Relaxed crystal structures

Fe5(PO4)4 (P-1), relaxed in r2SCAN+U:
{"group": "P-1", "cell": {"a": 10.087, "b": 5.973, "c": 4.842, "alpha": 88.76, "beta": 87.46, "gamma": 89.81}, "sites": [["Fe", "1a", 0, 0, 0], ["Fe", "2i", 0.2907, 0.2498, 0.9437], ["Fe", "2i", 0.2306, 0.7438, 0.4797], ["P", "2i", 0.0951, 0.251, 0.4243], ["P", "2i", 0.4007, 0.7522, 0.9007], ["O", "2i", 0.0976, 0.23, 0.7393], ["O", "2i", 0.3726, 0.7517, 0.212], ["O", "2i", 0.4536, 0.2472, 0.1717], ["O", "2i", 0.0488, 0.7571, 0.6767], ["O", "2i", 0.1631, 0.0447, 0.2771], ["O", "2i", 0.1693, 0.4567, 0.3071], ["O", "2i", 0.3231, 0.9484, 0.7569], ["O", "2i", 0.3255, 0.5538, 0.7655]]}

FeBO3 (R-3c), relaxed in HSE06:
{"group": "R-3c", "cell": {"a": 4.619, "c": 14.533}, "sites": [["Fe", "6b", 0, 0, 0], ["B", "6a", 0, 0, 0.25], ["O", "18e", 0.2975, 0, 0.25]]}
